Relaxed structures: MnNi10

A uniaxial stress strained MnNi10 along [010]. Positive strain is tensile. The atoms and the rest of the lattice relaxed, so that the only stress is the imposed one.

MnNi10 (C2/m), +1.2% uniaxial strain along [010], spin-polarized, relaxed in PBEsol (VASP):
{"group": "C2/m", "cell": {"a": 12.497, "b": 3.521, "c": 5.477, "beta": 105.23}, "sites": [["Mn", "2a", 0, 0, 0], ["Ni", "4i", 0.046, 0.5, 0.7252], ["Ni", "4i", 0.0918, 0, 0.4542], ["Ni", "4i", 0.1368, 0.5, 0.1845], ["Ni", "4i", 0.1829, 0, 0.9117], ["Ni", "4i", 0.226, 0.5, 0.6352]]}

MnNi10 (C2/m), +2.4% uniaxial strain along [010], spin-polarized, relaxed in PBEsol (VASP):
{"group": "C2/m", "cell": {"a": 12.447, "b": 3.563, "c": 5.455, "beta": 105.23}, "sites": [["Mn", "2a", 0, 0, 0], ["Ni", "4i", 0.046, 0.5, 0.7253], ["Ni", "4i", 0.0918, 0, 0.4544], ["Ni", "4i", 0.1367, 0.5, 0.1846], ["Ni", "4i", 0.1829, 0, 0.9117], ["Ni", "4i", 0.2261, 0.5, 0.6353]]}

MnNi10 (C2/m), +3.6% uniaxial strain along [010], spin-polarized, relaxed in PBEsol (VASP):
{"group": "C2/m", "cell": {"a": 12.4, "b": 3.605, "c": 5.434, "beta": 105.23}, "sites": [["Mn", "2a", 0, 0, 0], ["Ni", "4i", 0.046, 0.5, 0.7255], ["Ni", "4i", 0.0918, 0, 0.4546], ["Ni", "4i", 0.1367, 0.5, 0.1846], ["Ni", "4i", 0.1829, 0, 0.9118], ["Ni", "4i", 0.2261, 0.5, 0.6353]]}

MnNi10 (C2/m), +3.6% uniaxial strain along [010], other dimensions held, spin-polarized, relaxed in PBEsol (VASP):
{"group": "C2/m", "cell": {"a": 12.55, "b": 3.605, "c": 5.501, "beta": 105.23}, "sites": [["Mn", "2a", 0, 0, 0], ["Ni", "4i", 0.046, 0.5, 0.7251], ["Ni", "4i", 0.0919, 0, 0.4548], ["Ni", "4i", 0.1368, 0.5, 0.1849], ["Ni", "4i", 0.183, 0, 0.9119], ["Ni", "4i", 0.2261, 0.5, 0.6354]]}
